Relaxed structures: P-4m2 InGaP2(100) [zincblende (110)] on R-3c AlF3(10-14)

3 cells of InGaP2(100) on 2 of AlF3(10-14), with [011] along [20-2-1]; the film is strained by −0.3% and −2.4% in the plane and +1.1% along its normal. The learned potential PET-MAD placed the film on the substrate, for up to three pairs of terminations. DFT then relaxed up to 6 Å on each side of the interface, with the rest of the substrate held and the rest of the film rigid, and the same atoms of each slab alone.

The strained slab of P-4m2 InGaP2(100) [zincblende (110)] alone (18 Ga, 18 In and 36 P atoms), relaxed in r2SCAN+rVV10:
72
Lattice="0 6.9255 0 -9.5902 0 0 0 0 35.84" pbc="T T F"
P -4.117 0.469 6.608
P -0.92 2.777 6.608
P -7.313 5.086 6.608
Ga -1.915 0.779 7.334
Ga -8.309 3.087 7.334
Ga -5.112 5.396 7.334
In -4.872 1.609 8.774
In -1.676 3.918 8.774
In -8.069 6.226 8.774
P -7.37 1.718 8.972
P -4.173 4.027 8.972
P -0.976 6.335 8.972
P -4.065 0.403 10.882
P -0.869 2.711 10.882
P -7.262 5.02 10.882
Ga -1.707 0.487 10.96
Ga -8.101 2.796 10.96
Ga -4.904 5.104 10.96
In -4.883 1.63 12.936
P -7.378 1.734 12.935
In -1.686 3.939 12.936
P -4.181 4.043 12.935
In -8.079 6.247 12.936
P -0.984 6.351 12.935
P -4.043 0.383 14.95
Ga -1.695 0.476 14.949
P -0.847 2.691 14.95
Ga -8.088 2.785 14.949
P -7.24 5 14.95
Ga -4.891 5.093 14.949
In -4.883 1.63 16.963
P -7.378 1.734 16.963
In -1.686 3.939 16.963
P -4.181 4.043 16.963
In -8.079 6.247 16.963
P -0.984 6.351 16.963
P -4.043 0.383 18.977
Ga -1.695 0.476 18.977
P -0.847 2.691 18.977
Ga -8.088 2.785 18.977
P -7.24 5 18.977
Ga -4.891 5.093 18.977
In -4.883 1.63 20.991
P -7.378 1.734 20.99
In -1.686 3.939 20.991
P -4.181 4.043 20.99
In -8.079 6.247 20.991
P -0.984 6.351 20.99
P -4.043 0.383 23.005
Ga -1.695 0.476 23.004
P -0.847 2.691 23.005
Ga -8.088 2.785 23.004
P -7.24 5 23.005
Ga -4.891 5.093 23.004
In -4.882 1.651 24.992
P -7.386 1.765 25.027
In -1.685 3.96 24.992
P -4.189 4.074 25.027
In -8.079 6.268 24.992
P -0.992 6.382 25.027
P -4.053 0.396 27.036
P -0.856 2.705 27.036
P -7.25 5.013 27.036
Ga -1.698 0.484 27.078
Ga -8.092 2.792 27.078
Ga -4.895 5.101 27.078
In -5.104 1.968 28.65
In -1.907 4.276 28.65
In -8.3 6.585 28.65
P -7.502 1.926 29.22
P -4.305 4.234 29.22
P -1.109 6.543 29.22

The interface (32 Al, 96 F, 18 Ga, 18 In and 36 P atoms), relaxed in r2SCAN+rVV10:
200
Lattice="0 6.9255 0 -9.5902 0 0 0 0 57.6" pbc="T T F"
F -7.52 1.108 6.795
F -2.725 1.108 6.795
F -6.388 4.782 7.031
F -1.593 4.782 7.031
Al -7.21 1 8.405
Al -2.415 1 8.405
F -6.756 2.754 8.525
F -1.961 2.754 8.525
Al -7.179 4.502 8.462
Al -2.384 4.502 8.462
F -7.77 6.205 8.546
F -2.975 6.205 8.546
F -5.715 0.606 9.3
F -0.92 0.606 9.3
F -8.71 4.073 9.299
F -3.915 4.073 9.299
F -8.21 1.327 9.852
F -3.415 1.327 9.852
F -6.23 4.785 9.931
F -1.435 4.785 9.931
Al -4.813 0.862 10.865
Al -0.018 0.862 10.865
F -5.307 2.594 10.883
F -0.512 2.594 10.883
Al -9.578 4.321 10.875
Al -4.783 4.321 10.875
F -9.1 6.06 10.897
F -4.305 6.06 10.897
F -6.276 0.455 11.832
F -1.481 0.455 11.832
F -8.109 3.909 11.834
F -3.314 3.909 11.834
F -8.633 1.135 12.363
F -3.838 1.135 12.363
F -5.738 4.587 12.388
F -0.943 4.587 12.388
Al -7.193 0.713 13.368
Al -2.398 0.713 13.368
F -6.708 2.445 13.368
F -1.913 2.445 13.368
Al -7.193 4.176 13.368
Al -2.398 4.176 13.368
F -7.677 5.907 13.368
F -2.882 5.907 13.368
F -5.752 0.306 14.363
F -0.957 0.306 14.363
F -8.634 3.769 14.363
F -3.839 3.769 14.363
F -8.149 0.977 14.867
F -3.354 0.977 14.867
F -6.236 4.44 14.867
F -1.441 4.44 14.867
Al -4.795 0.571 15.863
Al 0 0.571 15.863
F -5.28 2.302 15.863
F -0.484 2.302 15.863
Al -4.795 4.033 15.863
Al 0 4.033 15.863
F -9.106 5.765 15.863
F -4.311 5.765 15.863
F -6.236 0.164 16.858
F -1.441 0.164 16.858
F -8.149 3.627 16.858
F -3.354 3.627 16.858
F -8.634 0.835 17.362
F -3.839 0.835 17.362
F -5.752 4.298 17.362
F -0.957 4.298 17.362
Al -7.193 0.428 18.357
Al -2.398 0.428 18.357
F -6.708 2.159 18.357
F -1.913 2.159 18.357
Al -7.193 3.891 18.357
Al -2.398 3.891 18.357
F -7.677 5.622 18.357
F -2.882 5.622 18.357
F -5.752 0.021 19.352
F -0.957 0.021 19.352
F -8.634 3.484 19.352
F -3.839 3.484 19.352
F -8.149 0.692 19.856
F -3.354 0.692 19.856
F -6.236 4.155 19.856
F -1.441 4.155 19.856
Al -4.795 0.285 20.851
Al 0 0.285 20.851
F -5.28 2.017 20.851
F -0.484 2.017 20.851
Al -4.795 3.748 20.851
Al 0 3.748 20.851
F -9.106 5.479 20.851
F -4.311 5.479 20.851
F -8.131 3.334 21.802
F -6.269 6.809 21.782
F -3.356 3.334 21.88
F -1.442 6.802 21.865
F -3.849 0.548 22.354
F -8.639 0.559 22.354
F -5.744 4.008 22.367
F -0.934 4.015 22.371
Al -7.164 0.142 23.311
F -1.901 1.847 23.344
F -6.719 1.89 23.345
Al -7.226 3.607 23.322
F -7.688 5.336 23.288
F -2.901 5.317 23.346
Al -2.436 0.127 23.364
Al -2.353 3.595 23.373
F -5.675 6.747 24.206
F -8.672 3.147 24.263
F -3.775 3.252 24.417
F -1.025 6.474 24.357
F -8.137 0.296 24.825
F -3.329 0.46 24.9
F -1.421 3.764 24.93
F -6.33 3.968 24.866
F -0.479 1.529 25.671
Al -4.864 3.625 25.748
F -4.353 5.313 25.748
Al -9.55 6.738 25.717
F -5.237 1.916 25.755
F -9.092 5.024 25.843
Al -4.89 0.15 25.856
Al -9.515 3.24 25.874
F -6.39 6.812 26.583
F -8.053 2.672 26.684
F -0.709 6.602 27.265
F -4.559 3.62 27.439
P -3.956 0.237 28.209
P -0.925 2.894 28.267
P -7.325 5.108 28.378
Ga -1.713 0.7 28.716
Ga -8.232 3.053 28.843
Ga -5.06 5.139 28.874
In -4.848 1.546 30.261
In -1.685 4.042 30.405
P -7.337 1.699 30.516
In -8.047 6.221 30.474
P -4.161 3.951 30.633
P -0.95 6.435 30.575
P -4.067 0.402 32.432
P -0.832 2.744 32.444
Ga -8.057 2.786 32.517
P -7.235 5.002 32.521
Ga -1.712 0.53 32.552
Ga -4.891 5.103 32.559
In -4.871 1.641 34.521
P -7.366 1.746 34.521
In -1.674 3.95 34.521
P -4.17 4.054 34.521
In -8.068 6.258 34.521
P -0.973 6.362 34.521
P -4.032 0.394 36.535
Ga -1.683 0.488 36.535
P -0.835 2.702 36.535
Ga -8.077 2.796 36.535
P -7.229 5.011 36.535
Ga -4.88 5.105 36.535
In -4.871 1.641 38.549
P -7.366 1.746 38.548
In -1.674 3.95 38.549
P -4.17 4.054 38.548
In -8.068 6.258 38.549
P -0.973 6.362 38.548
P -4.032 0.394 40.563
Ga -1.683 0.488 40.562
P -0.835 2.702 40.563
Ga -8.077 2.796 40.562
P -7.229 5.011 40.563
Ga -4.88 5.105 40.562
In -4.871 1.641 42.577
P -7.366 1.746 42.576
In -1.674 3.95 42.577
P -4.17 4.054 42.576
In -8.068 6.258 42.577
P -0.973 6.362 42.576
P -4.032 0.394 44.59
Ga -1.683 0.488 44.59
P -0.835 2.702 44.59
Ga -8.077 2.796 44.59
P -7.229 5.011 44.59
Ga -4.88 5.105 44.59
In -4.87 1.663 46.578
P -7.374 1.776 46.612
In -1.673 3.971 46.578
P -4.177 4.085 46.612
In -8.067 6.279 46.578
P -0.981 6.393 46.612
P -4.041 0.407 48.622
P -0.845 2.716 48.622
P -7.238 5.024 48.622
Ga -1.687 0.495 48.664
Ga -8.08 2.804 48.664
Ga -4.884 5.112 48.664
In -5.092 1.979 50.235
In -1.895 4.287 50.235
In -8.289 6.596 50.235
P -7.491 1.937 50.805
P -4.294 4.245 50.805
P -1.097 6.554 50.805

The interface (32 Al, 96 F, 18 Ga, 18 In and 36 P atoms), relaxed in r2SCAN+rVV10:
200
Lattice="0 6.9255 0 -9.5902 0 0 0 0 57.6" pbc="T T F"
F -7.95 1.26 6.742
F -3.155 1.26 6.742
F -6.472 4.708 6.721
F -1.677 4.708 6.721
Al -7.239 1.037 8.211
Al -2.444 1.037 8.211
Al -7.151 4.495 8.206
Al -2.356 4.495 8.206
F -6.693 2.757 8.31
F -1.898 2.757 8.31
F -7.683 6.22 8.309
F -2.888 6.22 8.309
F -5.718 0.62 9.069
F -0.922 0.62 9.069
F -8.667 4.078 9.069
F -3.872 4.078 9.069
F -8.187 1.332 9.679
F -3.392 1.332 9.679
F -6.195 4.795 9.669
F -1.4 4.795 9.669
Al -4.818 0.869 10.637
Al -0.022 0.869 10.637
Al -9.569 4.331 10.635
Al -4.774 4.331 10.635
F -5.299 2.608 10.657
F -0.504 2.608 10.657
F -9.09 6.071 10.657
F -4.295 6.071 10.657
F -6.269 0.449 11.602
F -1.473 0.449 11.602
F -8.12 3.911 11.603
F -3.325 3.911 11.603
F -8.658 1.129 12.153
F -3.863 1.129 12.153
F -5.729 4.591 12.151
F -0.934 4.591 12.151
Al -7.193 0.713 13.13
Al -2.398 0.713 13.13
F -6.708 2.445 13.13
F -1.913 2.445 13.13
Al -7.193 4.176 13.13
Al -2.398 4.176 13.13
F -7.677 5.907 13.13
F -2.882 5.907 13.13
F -5.752 0.306 14.126
F -0.957 0.306 14.126
F -8.634 3.769 14.126
F -3.839 3.769 14.126
F -8.149 0.977 14.63
F -3.354 0.977 14.63
F -6.236 4.44 14.63
F -1.441 4.44 14.63
Al -4.795 0.571 15.625
Al 0 0.571 15.625
F -5.28 2.302 15.625
F -0.484 2.302 15.625
Al -4.795 4.033 15.625
Al 0 4.033 15.625
F -9.106 5.765 15.625
F -4.311 5.765 15.625
F -6.236 0.164 16.62
F -1.441 0.164 16.62
F -8.149 3.627 16.62
F -3.354 3.627 16.62
F -8.634 0.835 17.124
F -3.839 0.835 17.124
F -5.752 4.298 17.124
F -0.957 4.298 17.124
Al -7.193 0.428 18.119
Al -2.398 0.428 18.119
F -6.708 2.159 18.119
F -1.913 2.159 18.119
Al -7.193 3.891 18.119
Al -2.398 3.891 18.119
F -7.677 5.622 18.119
F -2.882 5.622 18.119
F -5.752 0.021 19.114
F -0.957 0.021 19.114
F -8.634 3.484 19.114
F -3.839 3.484 19.114
F -8.149 0.692 19.619
F -3.354 0.692 19.619
F -6.236 4.155 19.619
F -1.441 4.155 19.619
Al -4.795 0.285 20.614
Al 0 0.285 20.614
F -5.28 2.017 20.614
F -0.484 2.017 20.614
Al -4.795 3.748 20.614
Al 0 3.748 20.614
F -9.106 5.479 20.614
F -4.311 5.479 20.614
F -6.27 6.802 21.54
F -8.132 3.324 21.56
F -1.453 6.8 21.622
F -3.356 3.331 21.652
F -8.637 0.556 22.122
F -3.85 0.55 22.127
F -5.748 4.011 22.126
F -0.932 4.012 22.142
F -7.698 5.332 23.05
Al -7.158 0.131 23.073
Al -2.434 0.127 23.131
F -1.903 1.848 23.136
F -6.707 1.88 23.093
Al -7.228 3.599 23.071
Al -2.35 3.593 23.146
F -2.89 5.312 23.136
F -5.653 6.691 23.94
F -8.676 3.138 24.007
F -0.99 6.514 24.078
F -3.759 3.214 24.196
F -8.123 0.328 24.593
F -6.317 3.97 24.595
F -3.324 0.422 24.693
F -1.413 3.778 24.706
F -0.432 1.566 25.526
F -5.281 1.83 25.467
Al -4.892 3.566 25.493
F -4.279 5.253 25.547
Al -9.554 6.75 25.466
Al -4.897 0.074 25.598
Al -9.492 3.289 25.623
F -9.033 5.049 25.579
F -6.361 6.53 26.281
F -8.04 2.782 26.445
F -0.902 6.505 26.871
F -4.852 3.542 27.185
P -4.15 0.469 28.135
P -1.071 3.057 28.131
P -7.571 5.357 28.456
In -1.735 0.692 28.61
In -8.234 3.021 28.745
In -5.141 5.194 28.751
Ga -4.88 1.526 30.22
Ga -1.689 3.966 30.279
P -7.227 1.46 30.388
P -4.023 3.727 30.406
P -0.863 6.175 30.447
Ga -8.104 6.177 30.512
P -4.214 0.539 32.35
P -0.972 2.888 32.349
In -8.051 2.732 32.416
In -4.848 5.025 32.418
In -1.719 0.476 32.46
P -7.349 5.144 32.479
P -7.234 1.479 34.429
Ga -4.885 1.573 34.429
P -4.037 3.787 34.429
Ga -1.688 3.881 34.429
P -0.84 6.096 34.429
Ga -8.082 6.19 34.429
In -1.679 0.418 36.443
P -4.175 0.522 36.443
In -8.073 2.727 36.443
P -0.978 2.831 36.443
In -4.876 5.035 36.443
P -7.371 5.139 36.443
P -7.234 1.479 38.457
Ga -4.885 1.573 38.457
P -4.037 3.787 38.457
Ga -1.688 3.881 38.457
P -0.84 6.096 38.457
Ga -8.082 6.19 38.457
In -1.679 0.418 40.471
P -4.175 0.522 40.47
In -8.073 2.727 40.471
P -0.978 2.831 40.47
In -4.876 5.035 40.471
P -7.371 5.139 40.47
P -7.234 1.479 42.485
Ga -4.885 1.573 42.484
P -4.037 3.787 42.485
Ga -1.688 3.881 42.484
P -0.84 6.096 42.485
Ga -8.082 6.19 42.484
In -1.679 0.418 44.499
P -4.175 0.522 44.498
In -8.073 2.727 44.499
P -0.978 2.831 44.498
In -4.876 5.035 44.499
P -7.371 5.139 44.498
P -7.253 1.498 46.543
Ga -4.897 1.586 46.473
P -4.056 3.806 46.543
Ga -1.701 3.894 46.473
P -0.86 6.115 46.543
Ga -8.094 6.203 46.473
P -4.165 0.514 48.463
P -0.969 2.822 48.463
P -7.362 5.131 48.463
In -1.669 0.407 48.648
In -8.062 2.716 48.648
In -4.866 5.024 48.648
Ga -5.093 1.869 50.111
Ga -1.896 4.177 50.111
Ga -8.29 6.486 50.111
P -7.303 1.567 50.817
P -4.106 3.875 50.817
P -0.909 6.184 50.817

The strained slab of P-4m2 InGaP2(100) [zincblende (110)] alone (18 Ga, 18 In and 36 P atoms), relaxed in r2SCAN+rVV10:
72
Lattice="0 6.9255 0 -9.5902 0 0 0 0 35.84" pbc="T T F"
P -4.293 0.698 6.622
P -1.096 3.007 6.622
P -7.49 5.316 6.622
In -1.889 0.733 7.174
In -8.283 3.042 7.174
In -5.086 5.35 7.174
P -7.234 1.47 8.794
Ga -4.875 1.551 8.754
P -4.037 3.779 8.794
Ga -1.678 3.86 8.754
P -0.841 6.088 8.794
Ga -8.072 6.168 8.754
In -1.67 0.422 10.833
P -4.174 0.538 10.811
In -8.063 2.731 10.833
P -0.977 2.846 10.811
In -4.866 5.039 10.833
P -7.37 5.155 10.811
P -7.225 1.468 12.833
Ga -4.876 1.562 12.833
P -4.028 3.777 12.833
Ga -1.679 3.87 12.833
P -0.831 6.085 12.833
Ga -8.073 6.179 12.833
In -1.671 0.407 14.847
P -4.166 0.511 14.846
In -8.064 2.716 14.847
P -0.969 2.82 14.846
In -4.867 5.024 14.847
P -7.362 5.128 14.846
P -7.225 1.468 16.861
Ga -4.876 1.562 16.86
P -4.028 3.777 16.861
Ga -1.679 3.87 16.86
P -0.831 6.085 16.861
Ga -8.073 6.179 16.86
In -1.671 0.407 18.875
P -4.166 0.511 18.874
In -8.064 2.716 18.875
P -0.969 2.82 18.874
In -4.867 5.024 18.875
P -7.362 5.128 18.874
P -7.225 1.468 20.889
Ga -4.876 1.562 20.888
P -4.028 3.777 20.889
Ga -1.679 3.87 20.888
P -0.831 6.085 20.889
Ga -8.073 6.179 20.888
In -1.671 0.407 22.902
P -4.166 0.511 22.902
In -8.064 2.716 22.902
P -0.969 2.82 22.902
In -4.867 5.024 22.902
P -7.362 5.128 22.902
P -7.244 1.487 24.946
Ga -4.889 1.575 24.877
P -4.048 3.795 24.946
Ga -1.692 3.884 24.877
P -0.851 6.104 24.946
Ga -8.085 6.192 24.877
P -4.156 0.503 26.866
P -0.96 2.812 26.866
P -7.353 5.12 26.866
In -1.66 0.396 27.052
In -8.053 2.705 27.052
In -4.857 5.013 27.052
Ga -5.084 1.858 28.515
Ga -1.887 4.166 28.515
Ga -8.281 6.475 28.515
P -7.294 1.556 29.221
P -4.097 3.864 29.221
P -0.9 6.173 29.221
